Relaxed structures from a DFT study of an adlayer of CH3 on Al-terminated Al3Ti(110)

They can include metastable forms and reference structures, such as a clean host or a free molecule. Learned potentials proposed many of the starting structures, and made any amorphous part.

A slab (Al66C16H48Ti18), relaxed in rev-vdW-DF2 with the first 48 atoms held:
148
Lattice="10.842 0 0 -2.7105 12.9145 0 0 0 25" pbc="T T F"
Al 1.355 2.152 6
Al 4.066 2.152 6
Al 6.776 2.152 6
Al 9.487 2.152 6
Al -1.355 6.457 6
Al 1.355 6.457 6
Al 4.066 6.457 6
Al 6.776 6.457 6
Al -1.355 10.762 6
Al 1.355 10.762 6
Al 4.066 10.762 6
Al 6.776 10.762 6
Al 0 0 7.355
Ti 2.711 0 7.355
Al 5.421 0 7.355
Ti 8.132 0 7.355
Ti 0 4.305 7.355
Al 2.71 4.305 7.355
Ti 5.421 4.305 7.355
Al 8.132 4.305 7.355
Al 0 8.61 7.355
Ti 2.711 8.61 7.355
Al 5.421 8.61 7.355
Ti 8.131 8.61 7.355
Al 1.355 2.152 8.71
Al 4.066 2.152 8.71
Al 6.776 2.152 8.71
Al 9.487 2.152 8.71
Al -1.355 6.457 8.71
Al 1.355 6.457 8.71
Al 4.066 6.457 8.71
Al 6.776 6.457 8.71
Al -1.355 10.762 8.71
Al 1.355 10.762 8.71
Al 4.066 10.762 8.71
Al 6.776 10.762 8.71
Ti 0 0 10.066
Al 2.711 0 10.066
Ti 5.421 0 10.066
Al 8.132 0 10.066
Al 0 4.305 10.066
Ti 2.71 4.305 10.066
Al 5.421 4.305 10.066
Ti 8.132 4.305 10.066
Ti 0 8.61 10.066
Al 2.711 8.61 10.066
Ti 5.421 8.61 10.066
Al 8.131 8.61 10.066
Al 1.374 2.148 11.398
Al 4.103 2.116 11.35
Al 9.476 2.153 11.383
Al 1.336 6.419 11.43
Al 1.347 10.745 11.412
Al -1.393 10.818 11.441
Al 4.085 10.757 11.416
Al 6.772 2.142 11.482
Al 4.042 6.449 11.488
Al 6.748 6.489 11.45
Al 6.777 10.79 11.5
Al 9.441 6.483 11.564
Ti 5.448 4.3 12.697
Al 8.128 4.266 12.702
Ti 8.095 0.029 12.762
Ti 2.737 0.064 12.8
Al 0.032 0.185 12.819
Al 2.743 4.108 12.756
Ti 0.003 4.345 12.751
Ti 2.608 8.498 12.811
Ti 8.092 8.683 12.778
Al -0.106 8.779 12.826
Al 2.732 12.751 12.802
Al 5.362 8.692 12.876
Al 4.206 2.161 13.921
Al 9.299 2.265 14.103
Al 1.241 2.282 14.212
Al 1.592 6.084 14.189
Al 7.19 6.39 14.171
Al 1.292 10.742 14.153
Al 4.001 10.654 14.156
Al -1.438 10.918 14.242
Al 4.246 6.313 14.256
H -0.9 4.687 14.564
Al 6.818 10.193 14.648
H 5.57 4.333 14.667
H 2.395 8.758 14.806
H 5.681 12.617 14.774
Al 6.805 1.214 14.869
C -0.18 5.488 14.887
H -0.802 6.391 14.932
H 2.849 0.007 14.96
C 5.641 3.219 14.965
C 1.667 7.915 14.993
H 7.44 12.784 15.109
C 3.7 0.691 15.2
H 6.721 3.205 15.211
H 0.692 8.347 15.219
C 6.592 12.105 15.22
H 4.542 0.055 15.477
Al 8.557 8.438 15.497
H 2.135 4.334 15.654
C 2.816 5.191 15.687
H 3.801 4.721 15.801
H 5.127 3.239 15.943
H 0.088 5.197 15.917
H 5.616 7.88 15.879
C 4.786 7.184 15.976
H 2.05 7.55 15.962
H 3.358 1.199 16.11
C 9.07 2.612 16.107
C 7.474 5.739 16.088
C 1.324 2.305 16.241
H 8.482 5.332 16.229
C 1.141 10.471 16.172
C 4.07 10.726 16.178
C -1.528 11.504 16.241
H 9.701 3.476 16.343
H 6.755 4.939 16.307
H 6.324 12.145 16.288
H 3.928 7.754 16.357
H 0.222 9.934 16.4
H -0.721 12.219 16.425
H 8.081 2.869 16.5
H 3.256 11.368 16.515
H -2.459 11.998 16.52
H 0.986 1.337 16.644
H 0.653 3.073 16.645
H 2.633 5.755 16.616
H 3.887 9.723 16.586
H 1.948 9.847 16.552
H 9.435 1.753 16.689
H 2.312 2.52 16.669
H 5.049 6.433 16.734
C 7.058 9.377 16.732
H 5.993 9.638 16.741
H 4.965 11.121 16.655
H 1.13 11.404 16.749
C 6.551 0.961 16.847
H 7.308 6.49 16.871
H -0.152 7.536 16.883
H -1.375 10.692 16.956
H 5.681 0.35 17.122
C -1.15 7.943 17.076
H 7.431 0.498 17.316
H 6.414 1.941 17.332
H 7.053 8.424 17.288
H 7.574 10.115 17.357
H 9.139 7.18 17.647
H -1.032 8.81 17.744

A slab (Al66C18H54Ti18), relaxed in rev-vdW-DF2 with the first 48 atoms held:
156
Lattice="10.842 0 0 -2.7105 12.9145 0 0 0 25" pbc="T T F"
Al 1.355 2.152 6
Al 4.066 2.152 6
Al 6.776 2.152 6
Al 9.487 2.152 6
Al -1.355 6.457 6
Al 1.355 6.457 6
Al 4.066 6.457 6
Al 6.776 6.457 6
Al -1.355 10.762 6
Al 1.355 10.762 6
Al 4.066 10.762 6
Al 6.776 10.762 6
Al 0 0 7.355
Ti 2.711 0 7.355
Al 5.421 0 7.355
Ti 8.132 0 7.355
Ti 0 4.305 7.355
Al 2.71 4.305 7.355
Ti 5.421 4.305 7.355
Al 8.132 4.305 7.355
Al 0 8.61 7.355
Ti 2.711 8.61 7.355
Al 5.421 8.61 7.355
Ti 8.131 8.61 7.355
Al 1.355 2.152 8.71
Al 4.066 2.152 8.71
Al 6.776 2.152 8.71
Al 9.487 2.152 8.71
Al -1.355 6.457 8.71
Al 1.355 6.457 8.71
Al 4.066 6.457 8.71
Al 6.776 6.457 8.71
Al -1.355 10.762 8.71
Al 1.355 10.762 8.71
Al 4.066 10.762 8.71
Al 6.776 10.762 8.71
Ti 0 0 10.066
Al 2.711 0 10.066
Ti 5.421 0 10.066
Al 8.132 0 10.066
Al 0 4.305 10.066
Ti 2.71 4.305 10.066
Al 5.421 4.305 10.066
Ti 8.132 4.305 10.066
Ti 0 8.61 10.066
Al 2.711 8.61 10.066
Ti 5.421 8.61 10.066
Al 8.131 8.61 10.066
Al 1.354 2.172 11.418
Al 4.044 2.177 11.438
Al 6.775 2.172 11.418
Al 9.465 2.177 11.438
Al -1.357 6.477 11.418
Al 1.333 6.482 11.438
Al 4.064 6.477 11.418
Al 6.754 6.482 11.438
Al -1.377 10.787 11.438
Al 1.354 10.782 11.418
Al 4.044 10.787 11.438
Al 6.775 10.782 11.418
Ti 2.728 0.006 12.756
Ti 8.149 0.006 12.756
Al -0.023 0.209 12.79
Al 5.398 0.209 12.79
Ti 0.018 4.311 12.756
Ti 5.439 4.311 12.756
Al 2.687 4.514 12.79
Al 8.108 4.514 12.79
Ti 2.728 8.616 12.755
Ti 8.15 8.616 12.755
Al -0.023 8.819 12.79
Al 5.398 8.818 12.79
Al 1.511 2.258 14.081
Al 6.932 2.258 14.081
Al -1.199 6.563 14.081
Al 4.222 6.563 14.081
Al 1.511 10.868 14.081
Al 6.932 10.867 14.081
H 2.344 0.063 14.673
H 7.766 0.062 14.673
Al 4.12 1.577 14.748
Al 9.541 1.578 14.748
H -0.366 4.367 14.673
H 5.055 4.366 14.673
Al 1.41 5.882 14.748
Al 6.83 5.882 14.748
H 2.345 8.672 14.673
H 7.766 8.671 14.673
Al -1.301 10.187 14.747
Al 4.12 10.187 14.748
C 4.305 3.572 14.996
C 9.727 3.572 14.996
C 1.596 7.877 14.996
C 7.017 7.877 14.996
C -1.115 12.182 14.996
C 4.306 12.182 14.996
H 3.352 4.093 15.127
H 8.773 4.093 15.128
H 0.643 8.399 15.128
H 6.064 8.398 15.127
H -2.069 12.703 15.128
H 3.353 12.703 15.128
H -0.729 3.472 16.024
H 4.691 3.472 16.024
H 1.983 7.776 16.023
H 7.403 7.776 16.023
H -0.728 12.081 16.023
H 4.693 12.081 16.023
C 1.578 2.239 16.105
C 6.999 2.239 16.105
C -1.131 6.544 16.105
C 4.29 6.544 16.105
C 1.579 10.848 16.106
C 7 10.848 16.105
H 1.637 1.226 16.506
H 7.058 1.227 16.506
H 2.44 2.794 16.483
H 7.86 2.795 16.483
H -1.072 5.532 16.505
H 4.349 5.532 16.506
H -0.269 7.099 16.482
H 5.152 7.099 16.482
H 1.638 9.836 16.506
H 7.058 9.836 16.506
H 2.441 11.404 16.483
H 7.862 11.403 16.482
H 0.71 2.708 16.568
H 6.131 2.708 16.568
H 3.422 7.013 16.568
H 8.843 7.013 16.568
H 0.711 11.318 16.568
H 6.132 11.318 16.568
C 4.266 0.971 16.677
C 9.687 0.971 16.677
C 1.557 5.276 16.677
C 6.978 5.276 16.678
C -1.154 9.581 16.677
C 4.267 9.58 16.677
H -0.234 9.055 16.95
H 5.188 9.055 16.95
H 3.429 0.344 17.004
H 8.85 0.344 17.003
H 5.187 0.445 16.951
H 10.608 0.445 16.95
H 0.72 4.649 17.005
H 6.141 4.649 17.005
H 2.478 4.751 16.95
H 7.899 4.751 16.95
H 3.43 8.954 17.004
H 8.851 8.954 17.003
H 4.227 1.882 17.296
H 9.648 1.882 17.296
H 1.518 6.188 17.296
H 6.939 6.188 17.296
H -1.193 10.492 17.295
H 4.229 10.492 17.296

A slab (Al66C18H54Ti18), relaxed in rev-vdW-DF2 with the first 48 atoms held:
156
Lattice="10.842 0 0 -2.7105 12.9145 0 0 0 25" pbc="T T F"
Al 1.355 2.152 6
Al 4.066 2.152 6
Al 6.776 2.152 6
Al 9.487 2.152 6
Al -1.355 6.457 6
Al 1.355 6.457 6
Al 4.066 6.457 6
Al 6.776 6.457 6
Al -1.355 10.762 6
Al 1.355 10.762 6
Al 4.066 10.762 6
Al 6.776 10.762 6
Al 0 0 7.355
Ti 2.711 0 7.355
Al 5.421 0 7.355
Ti 8.132 0 7.355
Ti 0 4.305 7.355
Al 2.71 4.305 7.355
Ti 5.421 4.305 7.355
Al 8.132 4.305 7.355
Al 0 8.61 7.355
Ti 2.711 8.61 7.355
Al 5.421 8.61 7.355
Ti 8.131 8.61 7.355
Al 1.355 2.152 8.71
Al 4.066 2.152 8.71
Al 6.776 2.152 8.71
Al 9.487 2.152 8.71
Al -1.355 6.457 8.71
Al 1.355 6.457 8.71
Al 4.066 6.457 8.71
Al 6.776 6.457 8.71
Al -1.355 10.762 8.71
Al 1.355 10.762 8.71
Al 4.066 10.762 8.71
Al 6.776 10.762 8.71
Ti 0 0 10.066
Al 2.711 0 10.066
Ti 5.421 0 10.066
Al 8.132 0 10.066
Al 0 4.305 10.066
Ti 2.71 4.305 10.066
Al 5.421 4.305 10.066
Ti 8.132 4.305 10.066
Ti 0 8.61 10.066
Al 2.711 8.61 10.066
Ti 5.421 8.61 10.066
Al 8.131 8.61 10.066
Al 9.469 2.135 11.442
Al 1.388 2.165 11.43
Al 4.058 2.169 11.446
Al 6.769 2.162 11.419
Al -1.34 6.495 11.431
Al 1.347 6.484 11.449
Al 4.082 6.49 11.416
Al 1.346 10.792 11.438
Al 6.767 10.761 11.422
Al 6.762 6.496 11.459
Al -1.364 10.776 11.486
Al 4.04 10.767 11.466
Ti 5.487 4.317 12.697
Ti 2.714 0.015 12.76
Al 10.822 0.002 12.765
Al 5.358 0.161 12.836
Ti 0.061 4.285 12.751
Al 2.725 4.518 12.759
Al 8.101 4.559 12.771
Ti 2.734 8.581 12.752
Ti 8.168 8.582 12.752
Al -0.025 8.782 12.805
Al 5.396 8.774 12.801
Ti 5.439 12.851 12.761
H 5.014 2.83 13.909
H 9.581 3.267 13.932
Al 7.187 2.167 14.011
Al 1.399 2.114 14.149
H 0.113 5.471 14.112
Al 4.261 6.378 14.077
Al 1.522 10.704 14.112
Al 6.928 10.669 14.122
Al 9.442 6.442 14.178
C -0.394 2.937 14.566
H 3.622 3.738 14.739
H 2.316 8.174 14.725
H 7.758 8.174 14.701
H -0.27 12.39 14.722
H 5.057 12.636 14.71
C 4.521 3.127 14.875
Al 4.061 9.977 14.877
Al 9.586 1.155 14.965
Al 6.708 5.521 15.005
H 0.532 7.951 14.956
Al -1.397 9.872 14.973
Al 1.603 5.53 15.072
H 6.018 8.059 15.07
C 4.247 11.964 15.142
H -2.04 12.439 15.086
H 3.319 12.547 15.144
C 1.513 7.508 15.168
C 6.964 7.509 15.176
C -1.134 11.841 15.215
Al 3.822 1.293 15.262
H -0.393 3.522 15.496
H 5.173 3.575 15.62
C 7.297 2.158 16.016
C 4.109 6.236 16.096
C 1.52 10.676 16.134
C 1.916 1.984 16.201
C 9.53 6.122 16.151
H 1.685 7.744 16.232
H 7.257 7.656 16.228
C 6.954 10.655 16.152
H 4.58 11.994 16.194
H 9.528 5.039 16.335
H -0.862 11.967 16.276
H 7.394 1.151 16.43
H 0.996 2.519 16.449
H 8.127 2.769 16.393
H 4.125 5.201 16.449
H 6.396 2.568 16.475
H -0.367 6.516 16.538
H 4.995 6.725 16.515
H 6.885 9.632 16.528
H 1.39 9.656 16.5
H 3.278 6.743 16.59
H 2.455 11.055 16.557
H 7.858 11.102 16.577
H 6.126 11.212 16.593
H 0.738 11.282 16.588
H 1.808 1.013 16.692
H 2.679 2.566 16.734
H 8.75 6.559 16.774
C 4.224 9.291 16.77
C 9.85 0.764 16.912
C -1.204 9.177 16.851
C 1.488 4.916 16.979
C 6.757 4.985 16.96
H -0.334 8.541 17.049
H 5.101 8.677 16.999
C 4.455 0.74 17.078
H 3.34 8.735 17.107
H 5.412 0.214 17.151
H 10.764 0.216 17.166
H 8.756 8.641 17.224
H 0.613 4.312 17.255
H 5.923 4.367 17.325
H 7.682 4.502 17.292
H 9.014 0.228 17.38
H 9.91 1.749 17.408
H 2.38 4.403 17.361
H 4.291 10.186 17.412
H 6.686 5.939 17.51
H -1.092 10.073 17.485
H 3.713 0.159 17.644
H 4.575 1.703 17.61
H 1.406 5.856 17.552

A slab (Al66C18H54Ti18), relaxed in rev-vdW-DF2 with the first 48 atoms held:
156
Lattice="10.842 0 0 -2.7105 12.9145 0 0 0 25" pbc="T T F"
Al 1.355 2.152 6
Al 4.066 2.152 6
Al 6.776 2.152 6
Al 9.487 2.152 6
Al -1.355 6.457 6
Al 1.355 6.457 6
Al 4.066 6.457 6
Al 6.776 6.457 6
Al -1.355 10.762 6
Al 1.355 10.762 6
Al 4.066 10.762 6
Al 6.776 10.762 6
Al 0 0 7.355
Ti 2.711 0 7.355
Al 5.421 0 7.355
Ti 8.132 0 7.355
Ti 0 4.305 7.355
Al 2.71 4.305 7.355
Ti 5.421 4.305 7.355
Al 8.132 4.305 7.355
Al 0 8.61 7.355
Ti 2.711 8.61 7.355
Al 5.421 8.61 7.355
Ti 8.131 8.61 7.355
Al 1.355 2.152 8.71
Al 4.066 2.152 8.71
Al 6.776 2.152 8.71
Al 9.487 2.152 8.71
Al -1.355 6.457 8.71
Al 1.355 6.457 8.71
Al 4.066 6.457 8.71
Al 6.776 6.457 8.71
Al -1.355 10.762 8.71
Al 1.355 10.762 8.71
Al 4.066 10.762 8.71
Al 6.776 10.762 8.71
Ti 0 0 10.066
Al 2.711 0 10.066
Ti 5.421 0 10.066
Al 8.132 0 10.066
Al 0 4.305 10.066
Ti 2.71 4.305 10.066
Al 5.421 4.305 10.066
Ti 8.132 4.305 10.066
Ti 0 8.61 10.066
Al 2.711 8.61 10.066
Ti 5.421 8.61 10.066
Al 8.131 8.61 10.066
Al -1.335 6.499 11.434
Al 4.074 6.462 11.4
Al 4.056 10.755 11.43
Al 6.777 10.783 11.408
Al 6.756 2.146 11.45
Al 1.385 2.177 11.453
Al 4.057 2.159 11.466
Al 9.469 2.179 11.489
Al 1.346 6.471 11.473
Al 6.759 6.478 11.454
Al -1.352 10.773 11.491
Al 1.36 10.797 11.456
Al 0.016 0.021 12.72
Ti 8.157 0.007 12.696
Ti 0.064 4.282 12.724
Ti 5.494 4.31 12.741
Ti 2.728 8.553 12.718
Ti 8.154 8.608 12.725
Al 5.399 8.8 12.736
Ti 2.716 0.008 12.76
Al 5.36 0.056 12.844
Al 2.706 4.468 12.775
Al 8.141 4.554 12.777
Al -0.044 8.766 12.783
H 7.547 7.213 14.03
Al 7.292 2.258 14.06
H 5.103 2.867 14.087
Al -1.014 6.392 14.135
Al 4.16 6.355 14.081
Al 1.465 10.578 14.144
Al 6.871 10.598 14.091
Al 1.287 2.097 14.212
H 9.902 4 14.28
H 3.524 11.334 14.433
C 3.909 12.383 14.397
H 5.03 12.23 14.521
H 3.527 3.642 14.71
H 2.035 8.044 14.683
H -0.358 12.223 14.716
C -0.484 3.059 14.792
Al 9.611 0.901 14.856
H 6.084 7.967 14.861
C 4.427 3.068 14.961
Al 1.397 5.463 14.979
C 7.003 7.386 15
Al 3.903 9.261 14.951
Al -1.526 9.743 15.006
H -2.124 12.29 15.027
H 9.322 2.759 15.1
Al 3.79 1.187 15.244
Al 6.501 5.444 15.204
H 0.351 7.994 15.214
C -1.222 11.703 15.233
C 1.297 7.439 15.288
H 3.602 12.867 15.331
H -0.112 3.459 15.745
H 4.93 3.538 15.808
H 7.614 7.862 15.767
C 7.197 2.157 16.072
C 9.484 6.015 16.093
C 4.136 6.321 16.124
C 1.454 10.644 16.145
C 6.67 10.7 16.092
C 1.876 1.865 16.225
H 9.262 4.948 16.231
H 1.612 7.603 16.333
H -0.997 11.889 16.295
H 7.348 1.136 16.442
H 5.784 11.249 16.432
H 6.249 2.49 16.494
H 4.096 5.297 16.507
H 3.271 6.835 16.548
H 6.604 9.683 16.493
H 2.388 11.079 16.515
H 1.88 0.848 16.632
H 0.961 2.29 16.639
H 7.968 2.774 16.55
H 8.69 6.572 16.59
H 4.999 6.816 16.586
H 1.373 9.632 16.554
H 0.655 11.231 16.596
H 7.535 11.173 16.569
H 2.658 2.446 16.73
H -0.453 6.22 16.68
C 9.807 0.74 16.847
C 1.541 4.836 16.906
C -1.399 9.111 16.923
C 4.113 9.295 16.933
C 4.452 0.654 17.069
H 5.418 0.14 17.158
H 10.721 0.222 17.161
H 2.46 4.302 17.177
C 6.65 4.984 17.157
H -0.554 8.453 17.163
H 8.962 0.211 17.308
H 9.829 1.748 17.292
H 0.701 4.246 17.3
H 8.541 8.622 17.32
H 5.002 8.762 17.291
H 4.161 10.321 17.324
H 3.231 8.819 17.385
H 7.585 4.502 17.463
H 1.546 5.77 17.492
H -1.264 10.031 17.517
H 3.721 0.059 17.636
H 4.556 1.615 17.605
H 5.823 4.386 17.568
H 6.618 5.962 17.669

A slab (Al66C19H57Ti18), relaxed in rev-vdW-DF2 with the first 48 atoms held:
160
Lattice="10.842 0 0 -2.7105 12.9145 0 0 0 25" pbc="T T F"
Al 1.355 2.152 6
Al 4.066 2.152 6
Al 6.776 2.152 6
Al 9.487 2.152 6
Al -1.355 6.457 6
Al 1.355 6.457 6
Al 4.066 6.457 6
Al 6.776 6.457 6
Al -1.355 10.762 6
Al 1.355 10.762 6
Al 4.066 10.762 6
Al 6.776 10.762 6
Al 0 0 7.355
Ti 2.711 0 7.355
Al 5.421 0 7.355
Ti 8.132 0 7.355
Ti 0 4.305 7.355
Al 2.71 4.305 7.355
Ti 5.421 4.305 7.355
Al 8.132 4.305 7.355
Al 0 8.61 7.355
Ti 2.711 8.61 7.355
Al 5.421 8.61 7.355
Ti 8.131 8.61 7.355
Al 1.355 2.152 8.71
Al 4.066 2.152 8.71
Al 6.776 2.152 8.71
Al 9.487 2.152 8.71
Al -1.355 6.457 8.71
Al 1.355 6.457 8.71
Al 4.066 6.457 8.71
Al 6.776 6.457 8.71
Al -1.355 10.762 8.71
Al 1.355 10.762 8.71
Al 4.066 10.762 8.71
Al 6.776 10.762 8.71
Ti 0 0 10.066
Al 2.711 0 10.066
Ti 5.421 0 10.066
Al 8.132 0 10.066
Al 0 4.305 10.066
Ti 2.71 4.305 10.066
Al 5.421 4.305 10.066
Ti 8.132 4.305 10.066
Ti 0 8.61 10.066
Al 2.711 8.61 10.066
Ti 5.421 8.61 10.066
Al 8.131 8.61 10.066
Al 4.097 6.451 11.322
Al 1.306 2.118 11.418
Al 4.082 2.123 11.413
Al 4.093 10.735 11.445
Al -1.332 10.772 11.448
Al 6.759 10.803 11.372
Al 6.749 2.154 11.492
Al 9.444 2.181 11.474
Al -1.349 6.434 11.495
Al 1.393 6.418 11.451
Al 6.847 6.37 11.457
Al 1.365 10.725 11.458
Al 10.812 0.069 12.738
Ti 0.021 4.314 12.697
Al -0.009 8.532 12.671
Ti 8.117 0.058 12.759
Al 2.669 3.935 12.77
Ti 5.392 4.331 12.755
Al 5.487 8.239 12.781
Ti 2.726 8.512 12.76
Al 2.658 12.645 12.806
Ti -0.012 12.91 12.759
Al 8.127 4.273 12.877
Ti 8.206 8.643 12.866
H 6.793 10.206 13.632
Al 3.611 6.098 13.8
H 7.255 1.502 13.995
H 1.682 9.859 14.039
Al 4.209 2.226 14.13
H -0.619 6.106 14.117
H 3.595 9.756 14.19
Al 9.681 2.501 14.263
Al -1.339 10.88 14.262
H 1.066 5.722 14.369
C 4.444 9.053 14.359
C 7.613 10.177 14.381
H 5.264 9.785 14.49
H 6.172 5.456 14.561
H 9.066 8.171 14.636
H 2.184 0.666 14.748
C 0.158 6.06 14.935
Al 4.227 11.877 14.864
Al 6.871 12.037 14.885
C 7.056 1.067 15.018
Al 1.338 3.165 14.998
Al 6.591 3.204 15.042
C 5.182 5.753 14.995
C 1.532 9.253 14.976
Al 1.133 12.081 14.981
H 0.449 0.682 15.152
Al 7.27 7.685 15.16
H 0.479 9.414 15.242
H 6.007 0.976 15.327
C 1.391 1.203 15.349
H 5.285 6.81 15.314
Al 1.928 7.318 15.333
H 4.311 8.571 15.335
H 7.236 9.878 15.378
H 8.576 5.135 15.502
H -0.056 5.234 15.625
H 7.783 1.18 15.817
H 2.163 9.708 15.758
H 4.973 5.178 15.905
Al -1.019 7.319 15.984
C 4.096 2.324 16.16
C 8.345 5.96 16.193
C 9.63 2.558 16.311
C -1.173 10.669 16.293
H 1.641 0.968 16.396
H 7.271 5.891 16.405
H 4.052 3.379 16.455
H 3.225 1.836 16.596
H 9.595 3.62 16.589
H -1.959 9.976 16.623
H 4.95 1.888 16.684
H -0.29 2.154 16.746
C 4.149 11.172 16.738
H -1.425 11.64 16.737
C 1.621 4.046 16.792
H 2.46 4.755 16.825
H -0.249 10.349 16.775
H 8.819 2.075 16.865
H 5.753 8.988 16.928
C 7.006 12.337 16.868
C 6.711 3.512 17.04
C 6.596 8.288 16.95
H 3.344 10.461 16.958
H 5.092 10.664 16.961
C 1.331 12.241 16.962
H 10.598 0 17.171
H 0.75 4.561 17.225
H 8.746 5.688 17.191
H 3.682 6.746 17.195
C 2.697 7.238 17.175
H 6.13 12.85 17.287
H 2.168 12.873 17.275
H 7.665 3.902 17.398
H 5.915 4.16 17.438
H 1.459 11.264 17.447
H 7.072 11.359 17.371
H 0.41 12.685 17.365
H 6.58 2.53 17.525
H 1.871 3.234 17.494
H 6.259 7.407 17.522
H 4.061 12.001 17.454
H 2.838 8.261 17.563
H 7.385 8.764 17.557
C -0.475 7.911 17.773
H 2.06 6.7 17.888
H 0.374 8.598 17.856
H -0.212 6.991 18.324
H -1.331 8.37 18.29

A slab (Al66C19H57Ti18), relaxed in rev-vdW-DF2 with the first 48 atoms held:
160
Lattice="10.842 0 0 -2.7105 12.9145 0 0 0 25" pbc="T T F"
Al 1.355 2.152 6
Al 4.066 2.152 6
Al 6.776 2.152 6
Al 9.487 2.152 6
Al -1.355 6.457 6
Al 1.355 6.457 6
Al 4.066 6.457 6
Al 6.776 6.457 6
Al -1.355 10.762 6
Al 1.355 10.762 6
Al 4.066 10.762 6
Al 6.776 10.762 6
Al 0 0 7.355
Ti 2.711 0 7.355
Al 5.421 0 7.355
Ti 8.132 0 7.355
Ti 0 4.305 7.355
Al 2.71 4.305 7.355
Ti 5.421 4.305 7.355
Al 8.132 4.305 7.355
Al 0 8.61 7.355
Ti 2.711 8.61 7.355
Al 5.421 8.61 7.355
Ti 8.131 8.61 7.355
Al 1.355 2.152 8.71
Al 4.066 2.152 8.71
Al 6.776 2.152 8.71
Al 9.487 2.152 8.71
Al -1.355 6.457 8.71
Al 1.355 6.457 8.71
Al 4.066 6.457 8.71
Al 6.776 6.457 8.71
Al -1.355 10.762 8.71
Al 1.355 10.762 8.71
Al 4.066 10.762 8.71
Al 6.776 10.762 8.71
Ti 0 0 10.066
Al 2.711 0 10.066
Ti 5.421 0 10.066
Al 8.132 0 10.066
Al 0 4.305 10.066
Ti 2.71 4.305 10.066
Al 5.421 4.305 10.066
Ti 8.132 4.305 10.066
Ti 0 8.61 10.066
Al 2.711 8.61 10.066
Ti 5.421 8.61 10.066
Al 8.131 8.61 10.066
Al 4.045 2.147 11.405
Al 9.495 2.144 11.421
Al 6.766 2.17 11.403
Al 4.08 6.462 11.445
Al -1.285 10.706 11.399
Al 6.728 10.765 11.419
Al 1.363 2.155 11.504
Al 1.359 6.409 11.459
Al 9.458 6.409 11.509
Al 6.769 6.482 11.493
Al 1.37 10.751 11.519
Al 4.055 10.765 11.504
Ti 8.095 8.703 12.606
Al 8.16 12.671 12.635
Ti -0.029 4.224 12.749
Al 2.743 4.321 12.739
Ti 5.392 4.267 12.661
Ti 2.699 8.563 12.724
Ti 0.037 12.908 12.714
Al 5.446 0.059 12.81
Ti 8.159 0.118 12.767
Al 8.147 4.219 12.833
Al -0.046 8.418 12.77
Al 5.395 8.699 12.863
Al 3.991 6.686 14.129
Al 6.58 2.187 14.222
Al 3.895 2.396 14.218
Al 9.054 6.909 14.228
Al -1.406 10.457 14.193
Al 3.997 10.868 14.237
H 6.427 12.137 14.334
Al 9.358 2.343 14.422
H 5.755 5.136 14.429
H 0.314 5.499 14.412
C -1.666 12.773 14.379
H 2.039 0.405 14.525
H 0.314 0.696 14.492
C 6.686 4.487 14.481
H 1.224 9.813 14.52
Al 1.177 2.801 14.704
H 7.49 5.233 14.667
H 2.859 9.042 14.688
C 8.955 0.221 14.841
Al 1.38 7.303 14.795
C 2.228 9.998 14.95
Al 1.348 11.964 14.877
Al 7.161 8.873 14.964
C 0.923 4.813 15.071
H 1.962 5.177 15.182
H 8.004 0.159 15.37
H -1.791 12.273 15.354
H 6.632 4.008 15.476
H 9.72 0.195 15.629
H 0.428 4.841 16.049
H 2.201 9.839 16.037
C 3.876 3.172 16.145
C 9.021 6.318 16.144
C 4.524 6.564 16.052
C 4.658 10.883 16.128
C 6.436 1.656 16.164
H 4.75 3.83 16.226
H 5.574 6.301 16.249
C -1.033 10.127 16.157
H 5.641 0.911 16.254
H 9.445 5.325 16.306
H 5.719 11.071 16.311
C 9.17 2.875 16.384
H 2.986 3.777 16.357
H -1.355 9.097 16.361
C 1.223 1.914 16.521
H 7.98 6.277 16.501
H 4.348 7.56 16.485
H 0.004 10.193 16.497
H 7.339 1.209 16.587
H 8.277 3.478 16.588
H 3.898 5.857 16.615
H 4.385 9.949 16.641
H 4.093 11.693 16.625
H 0.341 1.295 16.733
H 2.11 1.286 16.651
H 10.032 3.457 16.729
H 6.183 2.488 16.83
H -1.287 7.025 16.793
C 1.299 7.524 16.775
H -1.624 10.777 16.824
C 1.15 12.309 16.838
H 3.933 2.364 16.888
C 6.945 8.882 16.941
H 9.121 1.992 17.039
H 2.288 7.84 17.144
H 0.569 8.272 17.108
H 0.101 12.218 17.148
H 4.192 0.381 17.177
H 1.255 2.697 17.294
H 1.057 6.578 17.28
H 5.945 8.588 17.276
H 7.146 9.885 17.347
H 7.666 8.196 17.405
H 1.722 11.57 17.425
H 6.764 4.281 18.153
H 5.891 5.778 18.564
H 2.639 5.673 18.702
H 1.763 4.136 18.932
C 6.037 4.726 18.852
Al 4.346 3.721 19.026
H 5.292 1.292 19.216
C 2.653 4.711 19.234
H 3.521 1.268 19.418
C 4.434 1.847 19.626
H 6.541 4.727 19.836
H 2.514 4.947 20.305
H 4.56 1.848 20.724
